Relaxed crystal structures

TiTa4W3 (Pmmm), relaxed in r2SCAN:
{"group": "Pmmm", "cell": {"a": 3.232, "b": 4.577, "c": 9.171}, "sites": [["Ti", "1a", 0, 0, 0], ["Ta", "1f", 0.5, 0.5, 0], ["Ta", "1h", 0.5, 0.5, 0.5], ["Ta", "2s", 0.5, 0, 0.2563], ["W", "1c", 0, 0, 0.5], ["W", "2r", 0, 0.5, 0.2453]]}

TiTa4W3 (Pmmm), relaxed in PBEsol:
{"group": "Pmmm", "cell": {"a": 3.21, "b": 4.549, "c": 9.11}, "sites": [["Ti", "1a", 0, 0, 0], ["Ta", "1f", 0.5, 0.5, 0], ["Ta", "1h", 0.5, 0.5, 0.5], ["Ta", "2s", 0.5, 0, 0.2553], ["W", "1c", 0, 0, 0.5], ["W", "2r", 0, 0.5, 0.2458]]}

Nb5W3 (R-3m), relaxed in r2SCAN:
{"group": "R-3m", "cell": {"a": 4.559, "c": 22.803}, "sites": [["W", "3a", 0, 0, 0], ["W", "6c", 0, 0, 0.1238], ["Nb", "6c", 0, 0, 0.2477], ["Nb", "6c", 0, 0, 0.3738], ["Nb", "3b", 0, 0, 0.5]]}

WCr2 (Fd-3m), relaxed in r2SCAN:
{"group": "Fd-3m", "origin": 2, "cell": {"a": 6.765}, "sites": [["W", "8a", 0.125, 0.125, 0.125], ["Cr", "16d", 0.5, 0.5, 0.5]]}

WCr2 (I4/mmm), relaxed in r2SCAN:
{"group": "I4/mmm", "cell": {"a": 3.002, "c": 8.953}, "sites": [["W", "2a", 0, 0, 0], ["Cr", "4e", 0, 0, 0.3329]]}

WCr2 (I4/mmm), no spin, relaxed in r2SCAN:
{"group": "I4/mmm", "cell": {"a": 2.962, "c": 8.857}, "sites": [["W", "2a", 0, 0, 0], ["Cr", "4e", 0, 0, 0.3282]]}
